Relaxed point defects in Ga2InAlO6 (Cm)

Each is one defect in a periodic cell, named by the atoms that it adds and removes. Nearby atoms may have rearranged, and its site needn't be the most stable one. Unless it was free, the lattice is the bulk crystal's, which may come from another functional.

One interstitial Ga atom (Al8Ga17In8O48, charge +2, atomic moments summing to 0.7 μB), loosely relaxed in r2SCAN:
81
Lattice="7.5589 1.545 -5.7699 -6.2038 7.725 0.0092 4.8487 7.725 5.7514" pbc="T T T"
O 3.116 6.182 -5.032
Ga 5.944 4.698 -4.669
Ga 5.961 1.434 -4.649
O 6.85 3.072 -4.471
O 0.964 7.775 -4.32
Al 2.837 7.697 -3.996
Al 2.801 4.64 -3.928
O 4.719 7.716 -3.398
O 4.699 1.542 -3.29
O 4.669 4.671 -3.337
Ga 1.919 10.825 -3.19
O 2.655 3.056 -2.571
O 2.6 6.172 -2.621
O 2.656 9.185 -2.641
O 2.616 12.458 -2.576
In 4.801 9.274 -1.908
In 4.743 3.116 -1.827
In 4.631 6.223 -1.794
In -1.5 7.717 -1.782
In 4.741 12.331 -1.836
O 0.774 10.799 -1.565
O 0.489 4.625 -1.381
O 6.7 6.263 -1.382
O 6.758 12.355 -1.365
O 0.553 7.73 -1.345
O 6.774 9.284 -1.324
Ga 1.406 3.075 -1.212
Ga 1.491 6.151 -1.111
Ga 7.774 7.762 -1.082
Ga 1.721 9.118 -0.98
Ga 7.757 10.83 -1.043
Ga 1.5 12.502 -0.993
O 10.181 9.216 -0.595
O 4.088 10.769 -0.573
O 4.28 4.624 -0.496
O -1.995 6.18 -0.48
O 3.99 7.83 -0.522
O 4.166 13.863 -0.503
O -1.91 9.291 -0.259
O 1.918 3.01 0.61
O -4.258 7.75 0.588
O 1.809 6.097 0.703
O 8.003 7.767 0.745
Al -3.345 9.25 0.814
O 1.505 9.268 0.814
O 7.992 10.827 0.775
O 1.82 12.448 0.768
Ga 4.795 10.823 1.142
Ga 4.837 4.716 1.239
Ga -1.355 6.09 1.22
Ga 4.782 7.778 1.159
Ga 4.85 13.903 1.199
Ga -0.691 9.265 1.297
O -0.385 4.515 1.444
O 5.804 6.269 1.496
O 5.783 9.296 1.498
O -0.269 11 1.533
O 5.793 12.34 1.512
O -0.295 7.535 1.606
Al 1.487 4.598 1.783
Al 7.644 9.293 1.829
Al 1.486 13.989 1.834
Al 1.521 7.566 1.867
Al 1.525 10.953 1.878
O -2.444 9.269 2.332
O 3.346 10.812 2.345
O 3.362 4.578 2.369
O 3.337 7.711 2.363
O 3.403 13.96 2.393
O 1.296 6.096 3.14
O 1.217 9.281 3.162
O 1.296 12.452 3.153
O 1.291 15.492 3.168
In 3.323 6.132 3.914
In 3.24 9.261 3.903
In 3.328 12.388 3.885
O 5.282 9.246 4.341
O -0.859 13.85 4.369
Ga 0.044 15.409 4.534
Ga 0.191 12.338 4.666
O 2.615 10.853 5.155

One interstitial Al atom (Al9Ga16In8O48, charge +3), loosely relaxed in r2SCAN:
81
Lattice="7.5589 1.545 -5.7699 -6.2038 7.725 0.0092 4.8487 7.725 5.7514" pbc="T T T"
O 3.073 6.153 -5.027
Ga 6.21 1.519 -4.614
Ga 6.173 4.648 -4.573
O 7.157 3.094 -4.279
O 0.935 7.696 -4.19
Al 2.777 4.62 -3.977
Al 2.811 7.705 -3.998
Al 2.8 10.738 -3.983
O 4.757 1.547 -3.403
O 4.727 4.699 -3.368
O 4.736 7.682 -3.427
O 2.714 9.258 -2.705
O 2.59 12.355 -2.712
O 2.681 3.12 -2.633
O 2.575 6.203 -2.565
In 4.833 9.316 -2.067
In 4.813 3.109 -1.991
In -1.49 7.778 -1.869
In 4.585 6.209 -1.829
In 4.65 12.314 -1.811
O 0.512 4.705 -1.39
O 6.756 9.23 -1.372
O 6.685 12.307 -1.387
O 0.634 10.752 -1.272
Ga 1.451 3.136 -1.242
O 6.637 6.121 -1.247
Ga 1.57 12.358 -1.2
Ga 1.441 6.278 -1.061
Ga 7.723 7.68 -1.074
O 0.533 7.967 -1.146
Ga 1.945 9.371 -1.059
Ga 7.709 10.795 -1.095
O 4.095 7.833 -0.571
O 10.429 9.175 -0.568
O 3.931 10.69 -0.574
O -1.95 6.268 -0.521
O 4.106 13.862 -0.517
O 4.342 4.465 -0.359
O -1.867 9.466 -0.361
Ga -0.274 9.101 0.535
O 1.942 3.069 0.582
O 1.798 6.158 0.736
O -4.478 7.695 0.683
O 8.014 7.79 0.727
O 7.989 10.831 0.712
O 1.544 12.392 0.731
Ga -0.411 12.498 0.749
O 1.65 9.281 0.802
Al -2.452 10.758 1.027
Ga 4.77 7.771 1.148
Ga 4.735 10.795 1.134
Ga -1.349 6.169 1.198
Ga 4.81 13.895 1.183
O 5.749 12.318 1.449
O -0.366 4.616 1.495
O 5.774 9.303 1.457
O -0.488 10.77 1.514
O 5.873 6.355 1.597
O -0.309 7.639 1.628
Al 1.475 4.643 1.816
Al 7.651 9.328 1.766
Al 1.527 7.576 1.948
Al 1.524 14.092 1.895
Al 1.48 10.806 2.032
O 3.345 4.44 2.261
O -2.893 9.401 2.257
O 3.357 7.704 2.378
O 3.336 10.823 2.376
O 3.348 13.909 2.378
O 1.306 6.091 3.194
O 1.292 9.268 3.203
O 1.26 12.325 3.186
O 1.319 15.525 3.189
In 3.399 6.069 3.836
In 3.317 12.378 3.945
In 3.336 9.24 3.959
O 5.378 9.292 4.328
O -0.815 13.872 4.36
Ga 0.111 15.444 4.627
Ga 0.107 12.308 4.673
O 2.807 10.819 5.251

One interstitial In atom (Al8Ga16In9O48, charge +3), loosely relaxed in r2SCAN:
81
Lattice="7.5589 1.545 -5.7699 -6.2038 7.725 0.0092 4.8487 7.725 5.7514" pbc="T T T"
O 3.093 6.179 -5
Ga 5.859 4.723 -4.706
O 6.646 3.062 -4.612
O 0.942 7.807 -4.303
Al 2.782 4.631 -3.906
Al 2.807 7.615 -3.872
In 2.106 10.799 -3.54
O 4.719 7.709 -3.39
O 4.666 1.52 -3.279
O 4.639 4.681 -3.332
O 2.596 6.157 -2.587
O 2.649 3.047 -2.534
O 2.675 9.057 -2.544
O 2.679 12.534 -2.549
In 4.766 3.104 -1.859
In 4.785 9.247 -1.853
In 4.674 6.205 -1.785
In -1.526 7.709 -1.776
In 4.771 12.365 -1.822
O 0.751 10.818 -1.622
O 6.736 6.258 -1.396
O 0.511 7.703 -1.355
O 6.789 9.286 -1.364
O 6.793 12.37 -1.371
O 0.471 4.632 -1.347
Ga 1.375 3.076 -1.202
Ga 1.486 6.154 -1.091
Ga 7.797 7.77 -1.081
Ga 1.553 9.177 -1.029
Ga 7.76 10.828 -1.033
Ga 1.518 12.479 -1.039
O 10.092 9.181 -0.647
O 4.148 10.793 -0.576
O 4.288 4.593 -0.511
O -2.063 6.172 -0.465
O 4.114 7.769 -0.492
O 4.19 13.895 -0.495
O -1.759 9.301 -0.285
O 1.906 2.96 0.632
O -4.291 7.894 0.643
O 1.841 6.088 0.703
Al -3.184 9.292 0.737
O 1.838 12.442 0.731
O 7.978 7.766 0.759
O 1.582 9.267 0.782
O 7.975 10.822 0.791
Ga 10.703 9.121 1.063
Ga 4.85 4.705 1.216
Ga -1.371 6.088 1.222
Ga 4.826 7.763 1.195
Ga 4.799 10.826 1.155
Ga 4.85 13.916 1.208
O -0.41 4.495 1.429
O 5.815 6.243 1.523
O -0.265 7.513 1.548
Ga -0.639 9.259 1.47
O 5.78 9.305 1.522
O -0.246 10.998 1.515
O 5.782 12.35 1.534
Al 1.479 4.656 1.848
Al 1.559 7.569 1.831
Al 1.555 10.969 1.837
Al 1.482 13.967 1.825
Al 7.624 9.288 1.856
O -2.444 9.268 2.346
O 3.389 4.584 2.356
O 3.36 7.717 2.376
O 3.352 10.812 2.357
O 3.39 13.964 2.387
O 1.306 6.111 3.124
O 1.181 9.272 3.118
O 1.298 12.465 3.137
O 1.269 15.503 3.206
In 3.352 6.127 3.892
In 3.207 9.262 3.914
In 3.323 12.403 3.876
O 5.24 9.257 4.368
O -0.843 13.861 4.429
Ga 0.021 15.435 4.57
Ga 0.232 12.35 4.683
O 2.526 10.881 5.111

One interstitial In atom (Al8Ga16In9O48, charge +1), loosely relaxed in r2SCAN:
81
Lattice="7.5589 1.545 -5.7699 -6.2038 7.725 0.0092 4.8487 7.725 5.7514" pbc="T T T"
O 3.086 6.169 -4.998
O 6.645 3.061 -4.661
Ga 5.869 4.727 -4.707
O 0.948 7.798 -4.308
Al 2.785 4.622 -3.9
Al 2.813 7.618 -3.885
In 2.085 10.798 -3.496
O 4.726 7.699 -3.393
O 4.66 1.52 -3.289
O 4.642 4.672 -3.336
O 2.644 3.054 -2.564
O 2.596 6.141 -2.598
O 8.875 4.877 -2.54
O 2.664 8.988 -2.527
In 4.758 9.252 -1.852
In 4.754 3.099 -1.839
In 4.675 6.205 -1.789
In -1.548 7.718 -1.761
In 4.749 12.358 -1.822
O 0.74 10.824 -1.601
O 0.479 4.626 -1.353
O 6.73 6.282 -1.386
O 6.779 9.289 -1.371
O 6.785 12.378 -1.381
O 0.491 7.687 -1.341
Ga 1.395 3.07 -1.2
Ga 1.494 6.151 -1.098
Ga 7.811 7.785 -1.091
Ga 1.543 9.167 -1.025
Ga 7.747 10.834 -1.044
Ga 1.514 12.499 -1.034
O 10.059 9.166 -0.645
O 4.137 10.794 -0.554
O 4.264 4.609 -0.507
O -2.074 6.159 -0.468
O 4.123 7.762 -0.478
O 4.194 13.9 -0.489
O -1.793 9.296 -0.263
O 1.937 2.999 0.62
O -4.265 7.837 0.632
O 1.855 6.095 0.699
O 1.846 12.453 0.738
O 7.974 7.767 0.751
Al -3.223 9.281 0.774
O 1.601 9.264 0.788
O 7.966 10.822 0.778
Ga 10.711 9.118 1.061
Ga 4.85 4.706 1.212
Ga -1.368 6.093 1.216
Ga 4.833 7.761 1.204
Ga 4.799 10.821 1.167
Ga 4.852 13.913 1.213
O -0.397 4.504 1.416
O 5.825 6.24 1.526
O -0.249 7.512 1.532
Ga -0.647 9.26 1.483
O 5.791 9.304 1.523
O -0.232 11.004 1.493
O 5.784 12.345 1.54
Al 1.488 4.658 1.84
Al 1.57 7.576 1.821
Al 7.633 9.288 1.848
Al 1.561 10.969 1.83
Al 1.485 13.974 1.829
O 3.399 4.595 2.358
O 3.364 7.73 2.381
O -2.406 9.268 2.355
O 3.349 10.806 2.366
O 3.39 13.969 2.388
O 1.316 6.129 3.109
O 1.173 9.28 3.111
O 1.302 12.464 3.128
O 1.264 15.491 3.175
In 3.361 6.13 3.894
In 3.2 9.26 3.945
In 3.331 12.404 3.876
O 5.247 9.253 4.35
O -0.834 13.854 4.418
Ga 0.039 15.43 4.571
Ga 0.246 12.345 4.683
O 2.489 10.897 5.114

One interstitial In atom (Al8Ga16In9O48, charge +2, atomic moments summing to 0.7 μB), loosely relaxed in r2SCAN:
81
Lattice="7.5589 1.545 -5.7699 -6.2038 7.725 0.0092 4.8487 7.725 5.7514" pbc="T T T"
O 3.087 6.178 -4.998
O 6.632 3.062 -4.704
Ga 5.831 4.727 -4.719
O 0.943 7.816 -4.311
Al 2.784 4.632 -3.898
Al 2.814 7.632 -3.891
In 2.069 10.797 -3.545
O 4.726 7.707 -3.387
O 4.666 1.533 -3.27
O 4.641 4.676 -3.324
O 2.599 6.153 -2.592
O 2.677 9.046 -2.552
O 2.643 3.055 -2.544
O 2.68 12.548 -2.547
In 4.779 9.254 -1.852
In 4.751 3.112 -1.824
In 4.678 6.211 -1.781
In -1.53 7.708 -1.759
In 4.764 12.35 -1.813
O 0.739 10.822 -1.627
O 6.74 6.278 -1.377
O 0.515 7.687 -1.358
O 6.786 12.381 -1.37
O 0.47 4.615 -1.335
O 6.781 9.284 -1.348
Ga 1.38 3.059 -1.201
Ga 1.491 6.139 -1.095
Ga 7.821 7.788 -1.08
Ga 1.556 9.173 -1.042
Ga 7.738 10.834 -1.034
Ga 1.518 12.49 -1.046
O 10.032 9.164 -0.649
O 4.137 10.79 -0.554
O 4.266 4.616 -0.495
O -2.058 6.158 -0.467
O 4.108 7.771 -0.482
O 4.202 13.897 -0.494
O -1.782 9.296 -0.243
O 1.926 2.959 0.633
O -4.268 7.864 0.64
O 1.85 6.079 0.701
O 1.858 12.455 0.724
O 7.997 7.775 0.763
Al -3.188 9.276 0.78
O 1.572 9.267 0.771
O 7.982 10.829 0.789
Ga 10.678 9.114 1.056
Ga 4.858 4.715 1.225
Ga -1.362 6.078 1.223
Ga 4.828 7.774 1.202
Ga 4.797 10.822 1.167
Ga 4.865 13.918 1.207
O -0.406 4.477 1.427
O 5.825 6.256 1.53
O -0.253 7.497 1.538
Ga -0.605 9.258 1.481
O 5.796 9.308 1.524
O -0.229 11.014 1.483
O 5.78 12.345 1.555
Al 1.488 4.637 1.836
Al 1.561 7.556 1.827
Al 1.558 10.978 1.821
Al 1.495 13.979 1.824
Al 7.635 9.294 1.858
O 3.398 4.582 2.365
O 3.354 7.728 2.379
O -2.397 9.264 2.36
O 3.343 10.801 2.361
O 3.403 13.971 2.389
O 1.315 6.096 3.116
O 1.137 9.27 3.099
O 1.303 12.474 3.119
O 1.276 15.509 3.199
In 3.365 6.136 3.892
In 3.172 9.262 3.941
In 3.33 12.398 3.864
O 5.232 9.249 4.329
O -0.833 13.858 4.425
Ga 0.03 15.435 4.567
Ga 0.254 12.343 4.682
O 2.456 10.904 5.105

O in place of one Ga atom (Al8Ga15In8O49, charge +1, atomic moments summing to 1.7 μB), loosely relaxed in r2SCAN:
80
Lattice="7.5589 1.545 -5.7699 -6.2038 7.725 0.0092 4.8487 7.725 5.7514" pbc="T T T"
O 3.112 6.174 -5.084
Ga 6.189 4.644 -4.601
Ga 6.222 1.556 -4.55
O 7.19 3.118 -4.303
O 0.97 7.721 -4.219
Al 2.843 4.623 -4.01
Al 2.847 7.707 -4.011
Al 2.861 10.841 -4.017
O 4.747 1.55 -3.395
O 4.714 4.633 -3.447
O 4.746 7.725 -3.429
O 2.712 9.288 -2.859
O 2.65 3.079 -2.656
O 2.684 6.208 -2.65
O 2.683 12.372 -2.649
In 4.665 3.119 -1.857
In 4.778 6.177 -1.925
In -1.467 7.771 -1.857
In 4.726 12.352 -1.863
In 4.597 9.256 -1.828
O 0.536 10.907 -1.664
O 6.785 12.368 -1.492
O 0.629 4.722 -1.401
O 6.78 6.171 -1.39
O 6.696 9.266 -1.441
Ga 1.517 3.117 -1.151
Ga 7.696 10.797 -1.171
Ga 7.693 7.743 -1.113
O 0.737 7.834 -1.102
Ga 1.573 12.343 -1.134
Ga 1.788 6.152 -1.033
O 1.425 9.016 -0.735
O 4.096 4.687 -0.546
O -1.898 6.217 -0.54
O 4.142 7.661 -0.536
O -1.936 9.282 -0.508
O 10.427 9.281 -0.518
O 4.18 10.827 -0.524
O 4.215 13.889 -0.517
O 1.732 9.087 0.645
O 1.786 3.089 0.672
O -4.393 7.727 0.652
O 7.983 7.737 0.696
O 7.964 10.803 0.654
O 1.783 12.367 0.695
O 1.787 6.127 0.784
Ga 4.816 4.651 1.152
Ga -1.336 6.181 1.197
Ga 4.817 7.708 1.171
Ga -1.334 9.265 1.219
Ga 4.843 10.8 1.175
Ga 4.866 13.899 1.185
O -0.341 10.837 1.401
O -0.382 4.625 1.528
O 5.821 6.177 1.48
O -0.364 7.714 1.528
O 5.807 9.249 1.472
O 5.824 12.343 1.489
Al 1.493 4.579 1.806
Al 7.687 9.271 1.763
Al 1.489 13.939 1.782
Al 1.455 7.594 1.895
Al 1.463 10.947 1.872
O 3.352 10.811 2.329
O 3.397 4.631 2.37
O 3.358 7.726 2.363
O -2.8 9.28 2.362
O 3.413 13.935 2.375
O 1.288 9.279 3.062
O 1.327 12.394 3.132
O 1.318 15.464 3.123
O 1.298 6.185 3.188
In 3.355 6.174 3.926
In 3.331 9.276 3.898
In 3.43 12.38 3.887
O 5.387 9.3 4.311
O -0.801 13.914 4.337
Ga 0.175 12.373 4.617
Ga 0.153 15.474 4.585
O 2.86 10.855 5.202

O in place of one Ga atom (Al8Ga15In8O49, charge -1), loosely relaxed in r2SCAN:
80
Lattice="7.5589 1.545 -5.7699 -6.2038 7.725 0.0092 4.8487 7.725 5.7514" pbc="T T T"
O 3.095 6.208 -5.088
Ga 6.208 4.629 -4.578
Ga 6.247 1.563 -4.534
O 7.219 3.109 -4.371
O 0.98 7.723 -4.233
Al 2.857 4.654 -4.001
Al 2.871 7.803 -4.014
Al 2.879 10.743 -4.025
O 4.705 4.653 -3.47
O 4.75 1.551 -3.413
O 4.763 7.687 -3.44
O 2.714 9.278 -2.895
O 2.671 3.084 -2.647
O 2.674 6.202 -2.633
O 2.681 12.388 -2.641
In 4.75 6.168 -1.905
In 4.705 12.343 -1.879
In 4.684 3.131 -1.836
In -1.43 7.797 -1.845
In 4.494 9.254 -1.848
O 0.417 10.958 -1.488
O 0.61 4.698 -1.404
O 6.764 6.196 -1.419
O 6.639 9.283 -1.433
O 6.759 12.379 -1.446
Ga 7.656 10.796 -1.168
Ga 1.493 12.308 -1.167
Ga 1.536 3.112 -1.142
O 0.69 7.817 -1.078
Ga 7.649 7.764 -1.138
Ga 1.706 6.183 -1.048
O 1.663 8.846 -0.695
O -1.864 6.217 -0.552
O 4.041 4.704 -0.52
O 4.23 7.669 -0.509
O -2.009 9.274 -0.5
O 10.444 9.277 -0.505
O 4.212 10.832 -0.504
O 4.247 13.885 -0.514
O -4.373 7.717 0.541
O 1.79 3.064 0.676
O 7.991 7.743 0.668
O 7.963 10.814 0.656
O 1.8 12.385 0.685
O 1.781 6.132 0.782
O 1.633 9.123 0.76
Ga 4.811 4.654 1.147
Ga -1.335 6.167 1.199
Ga 4.85 7.713 1.199
Ga -1.321 9.266 1.197
Ga 4.865 10.799 1.188
Ga 4.887 13.902 1.185
O -0.361 4.617 1.509
O 5.843 6.171 1.472
O 5.84 9.257 1.485
O -0.38 10.851 1.486
O 5.837 12.346 1.51
O -0.387 7.701 1.558
Al 1.502 4.561 1.797
Al 7.719 9.275 1.758
Al 1.46 10.898 1.77
Al 1.513 13.928 1.757
Al 1.454 7.618 1.887
O 3.359 10.802 2.323
O 3.386 4.646 2.369
O 3.383 7.722 2.378
O -2.781 9.296 2.351
O 3.432 13.943 2.37
O 1.284 9.262 3.118
O 1.335 12.383 3.127
O 1.347 15.459 3.088
O 1.294 6.211 3.194
In 3.34 6.175 3.931
In 3.319 9.278 3.915
In 3.409 12.374 3.875
O 5.387 9.314 4.253
O -0.805 13.913 4.274
Ga 0.155 15.48 4.518
Ga 0.17 12.38 4.607
O 2.865 10.859 5.218

O in place of one Ga atom (Al8Ga15In8O49, charge -3), loosely relaxed in r2SCAN:
80
Lattice="7.5589 1.545 -5.7699 -6.2038 7.725 0.0092 4.8487 7.725 5.7514" pbc="T T T"
O 3.19 6.174 -5.09
Ga 6.209 1.509 -4.573
Ga 6.217 4.564 -4.602
O 7.205 3.042 -4.258
O 1.021 7.707 -4.253
Al 2.86 4.634 -3.958
Al 2.896 7.719 -4.015
Al 2.868 10.772 -3.988
O 4.776 1.551 -3.369
O 4.785 4.596 -3.406
O 4.798 7.727 -3.436
O 2.71 6.128 -2.7
O 2.724 9.313 -2.702
O 2.743 3.124 -2.558
O 2.667 12.322 -2.595
O 8.799 7.535 -2.519
In 4.756 6.153 -1.919
In 4.793 9.294 -1.917
In 4.712 12.379 -1.85
In 4.764 3.086 -1.807
In -1.456 7.723 -1.82
O 0.644 4.678 -1.416
O 0.569 7.727 -1.418
O 6.807 9.268 -1.369
O 0.617 10.768 -1.413
O 6.738 12.359 -1.368
O 6.743 6.126 -1.334
Ga 1.558 3.106 -1.11
Ga 1.667 6.236 -1.075
Ga 1.671 9.213 -1.091
Ga 7.771 10.834 -1.078
Ga 1.554 12.32 -1.076
Ga 7.719 7.682 -1.037
O 2.906 7.72 -0.558
O 4.356 7.728 -0.555
O 4.182 4.673 -0.516
O -1.887 6.154 -0.485
O -1.933 9.273 -0.466
O 10.433 9.285 -0.522
O 4.203 10.784 -0.544
O 4.256 13.924 -0.515
O 1.748 3.065 0.73
O -4.386 7.705 0.66
O 8.087 7.731 0.744
O 8.085 10.851 0.723
O 1.854 12.364 0.731
O 1.547 6.091 0.794
O 1.591 9.387 0.771
Ga 4.86 4.818 1.208
Ga -1.236 6.167 1.213
Ga -1.257 9.339 1.226
Ga 4.907 10.699 1.176
Ga 4.883 13.877 1.197
O 5.854 12.336 1.462
O -0.42 4.553 1.592
O 5.932 6.148 1.61
O -0.356 7.752 1.595
O 5.952 9.348 1.583
O -0.41 10.927 1.553
Al 1.538 7.756 1.705
Al 7.687 9.274 1.798
Al 1.47 13.928 1.801
Al 1.446 4.594 1.878
Al 1.462 10.879 1.856
O 3.356 4.617 2.347
O 3.418 10.84 2.335
O 3.184 7.704 2.405
O -2.773 9.295 2.35
O 3.431 13.905 2.38
O 1.277 9.423 3.204
O 1.379 12.35 3.203
O 1.378 15.447 3.197
In 3.327 6.207 3.838
In 3.393 9.233 3.784
In 3.442 12.345 3.897
O 5.41 9.292 4.396
O -0.835 13.895 4.407
Ga 0.168 12.363 4.614
Ga 0.144 15.446 4.58
O 2.954 10.777 5.2

O in place of one Ga atom (Al8Ga15In8O49, charge -5), loosely relaxed in r2SCAN:
80
Lattice="7.5589 1.545 -5.7699 -6.2038 7.725 0.0092 4.8487 7.725 5.7514" pbc="T T T"
O 3.192 6.175 -5.185
Ga 6.245 1.514 -4.616
Ga 6.258 4.632 -4.532
O 7.195 3.064 -4.246
O 1.053 7.749 -4.178
Al 2.929 7.689 -4.077
Al 2.919 4.685 -4.035
Al 2.862 10.819 -3.943
O 4.748 1.533 -3.452
O 4.811 4.671 -3.363
O 4.759 7.718 -3.38
O 2.703 6.119 -2.762
O 2.734 3.086 -2.677
O 2.645 9.431 -2.695
O 2.624 12.348 -2.571
In 4.756 3.082 -1.884
In -1.476 7.689 -1.933
In 4.652 12.376 -1.855
In 4.611 9.225 -1.792
O 6.805 6.19 -1.733
In 4.657 6.222 -1.574
O 0.712 4.738 -1.398
O 0.563 7.789 -1.391
O 6.68 9.285 -1.436
O 0.577 10.793 -1.36
O 6.678 12.382 -1.422
Ga 7.7 7.737 -1.195
Ga 7.684 10.861 -1.16
Ga 1.674 3.198 -1.102
Ga 1.72 6.345 -1.13
Ga 1.695 9.224 -1.073
Ga 1.458 12.395 -1.075
O 3.366 7.779 -0.847
O -2.009 9.226 -0.563
O 3.891 4.473 -0.549
O -1.966 6.189 -0.516
O 10.429 9.261 -0.546
O 4.142 10.824 -0.509
O 4.31 13.988 -0.544
O 5.501 6.315 0.398
O 7.916 7.735 0.635
O 8.109 10.87 0.629
O 1.72 6.215 0.729
O -4.289 7.787 0.725
O 1.732 3.086 0.752
O 1.711 9.369 0.768
O 1.596 12.514 0.78
Ga 4.768 4.768 1.176
Ga -1.347 6.203 1.205
Ga -1.364 9.287 1.169
Ga 4.912 10.721 1.18
Ga 4.98 13.896 1.168
O -0.353 4.66 1.428
O 5.946 9.319 1.431
O -0.45 10.85 1.432
O 5.912 12.319 1.391
Al 6.93 6.41 1.525
O -0.376 7.749 1.512
Al 7.679 9.333 1.721
Al 1.468 4.693 1.793
Al 1.555 7.764 1.822
Al 1.438 10.876 1.87
O 3.261 4.612 2.328
O 3.449 10.821 2.316
O 3.3 7.758 2.401
O -2.791 9.283 2.393
O 3.686 13.872 2.453
O -0.462 13.28 2.643
O 1.296 6.178 3.143
O 1.263 15.406 3.079
O 1.253 9.255 3.155
O 1.497 11.931 3.386
In 3.54 6.221 3.761
In 3.414 9.259 3.834
In 3.485 12.346 3.905
O 5.497 9.376 4.36
Ga 0.08 12.47 4.416
Ga 0.226 15.54 4.649
O -0.856 14.078 4.862
O 3.095 10.767 5.248

O in place of one Ga atom (Al8Ga15In8O49, charge +2, atomic moments summing to 0.8 μB), loosely relaxed in r2SCAN:
80
Lattice="7.5589 1.545 -5.7699 -6.2038 7.725 0.0092 4.8487 7.725 5.7514" pbc="T T T"
O 3.112 6.17 -5.081
Ga 6.213 1.553 -4.554
Ga 6.173 4.654 -4.597
O 7.162 3.126 -4.19
O 0.96 7.719 -4.206
Al 2.833 4.615 -4.021
Al 2.835 7.671 -4.012
Al 2.867 10.876 -4.009
O 4.74 1.553 -3.398
O 4.699 4.641 -3.448
O 4.745 7.734 -3.433
O 2.719 9.289 -2.87
O 2.631 3.076 -2.665
O 2.697 12.376 -2.65
O 2.68 6.21 -2.647
In 4.641 3.125 -1.879
In 4.783 6.184 -1.928
In -1.503 7.761 -1.877
In 4.739 12.356 -1.852
In 4.648 9.258 -1.837
O 0.537 10.961 -1.718
O 6.728 9.277 -1.459
O 6.797 12.37 -1.501
O 0.631 4.709 -1.402
O 6.782 6.186 -1.393
Ga 1.506 3.1 -1.158
Ga 7.72 10.809 -1.178
Ga 7.703 7.748 -1.103
O 0.77 7.793 -1.115
Ga 1.604 12.391 -1.132
Ga 1.83 6.079 -1.017
O 1.393 8.95 -0.717
O 4.091 4.693 -0.552
O -1.904 6.226 -0.538
O 4.154 7.67 -0.546
O -1.892 9.286 -0.516
O 10.428 9.289 -0.523
O 4.163 10.821 -0.54
O 4.188 13.889 -0.521
O 1.773 8.997 0.586
O 7.967 10.807 0.648
O 1.781 3.084 0.669
O -4.433 7.738 0.695
O 7.975 7.746 0.706
O 1.777 12.375 0.694
O 1.8 6.108 0.792
Ga 4.82 4.649 1.149
Ga -1.332 6.18 1.196
Ga 4.818 7.71 1.165
Ga -1.327 9.27 1.225
Ga 4.829 10.812 1.16
Ga 4.849 13.902 1.181
O -0.318 10.834 1.378
O -0.379 4.624 1.523
O 5.817 6.179 1.479
O -0.344 7.717 1.505
O 5.793 9.261 1.468
O 5.816 12.349 1.475
Al 1.498 4.573 1.816
Al 7.669 9.282 1.758
Al 1.478 13.954 1.787
Al 1.46 7.556 1.926
Al 1.458 10.999 1.917
O 3.343 10.824 2.325
O 3.409 4.623 2.371
O 3.355 7.721 2.357
O -2.796 9.28 2.361
O 3.401 13.932 2.374
O 1.291 9.29 3.031
O 1.322 12.415 3.142
O 1.297 15.473 3.132
O 1.304 6.173 3.195
In 3.366 6.167 3.932
In 3.333 9.274 3.881
In 3.433 12.394 3.897
O 5.373 9.288 4.349
O -0.8 13.917 4.363
Ga 0.171 12.376 4.624
Ga 0.15 15.472 4.606
O 2.861 10.847 5.197

O in place of one Ga atom (Al8Ga15In8O49, charge -2, atomic moments summing to 0.9 μB), loosely relaxed in r2SCAN:
80
Lattice="7.5589 1.545 -5.7699 -6.2038 7.725 0.0092 4.8487 7.725 5.7514" pbc="T T T"
O 3.185 6.18 -5.067
Ga 6.202 1.51 -4.579
Ga 6.225 4.561 -4.615
O 7.208 3.039 -4.251
O 1.013 7.709 -4.243
Al 2.855 4.626 -3.963
Al 2.879 7.721 -3.996
Al 2.866 10.785 -3.985
O 4.772 1.545 -3.368
O 4.779 4.585 -3.425
O 4.794 7.726 -3.382
O 2.715 6.14 -2.654
O 2.728 9.302 -2.656
O 2.725 3.114 -2.567
O 2.668 12.338 -2.595
O 8.798 7.58 -2.546
In 4.786 6.116 -1.946
In 4.817 9.331 -1.937
In 4.744 3.082 -1.816
In -1.438 7.712 -1.826
In 4.711 12.393 -1.848
O 0.617 4.648 -1.423
O 0.608 7.728 -1.415
O 6.807 9.272 -1.362
O 0.596 10.808 -1.417
O 6.743 12.356 -1.374
O 6.751 6.156 -1.334
Ga 1.546 3.087 -1.113
Ga 1.613 6.19 -1.086
Ga 1.614 9.264 -1.103
Ga 7.778 10.837 -1.081
Ga 1.558 12.348 -1.079
Ga 7.742 7.699 -1.037
O 3.056 7.721 -0.55
O 4.18 4.684 -0.525
O -1.883 6.155 -0.482
O 4.419 7.724 -0.486
O -1.924 9.262 -0.481
O 10.427 9.283 -0.527
O 4.206 10.78 -0.546
O 4.25 13.938 -0.523
O 1.745 3.074 0.725
O -4.386 7.701 0.685
O 8.084 7.728 0.747
O 8.069 10.842 0.722
O 1.849 12.362 0.726
O 1.57 6.126 0.773
O 1.612 9.343 0.752
Ga 4.863 4.806 1.201
Ga -1.252 6.164 1.218
Ga -1.27 9.339 1.216
Ga 4.906 10.705 1.179
Ga 4.875 13.881 1.19
O -0.399 10.916 1.53
O 5.851 12.341 1.468
O -0.417 4.56 1.59
O 5.92 6.161 1.595
O -0.387 7.75 1.61
O 5.932 9.333 1.582
Al 1.49 7.75 1.791
Al 7.684 9.267 1.801
Al 1.469 10.866 1.838
Al 1.476 13.924 1.808
Al 1.455 4.604 1.866
O 3.36 4.624 2.339
O -2.783 9.314 2.341
O 3.406 10.832 2.328
O 3.183 7.704 2.389
O 3.428 13.9 2.38
O 1.27 9.391 3.181
O 1.361 12.355 3.19
O 1.38 15.443 3.2
In 3.345 6.219 3.825
In 3.401 9.218 3.773
In 3.415 12.339 3.891
O 5.412 9.274 4.4
O -0.822 13.888 4.408
Ga 0.173 12.357 4.629
Ga 0.155 15.436 4.593
O 2.939 10.765 5.192
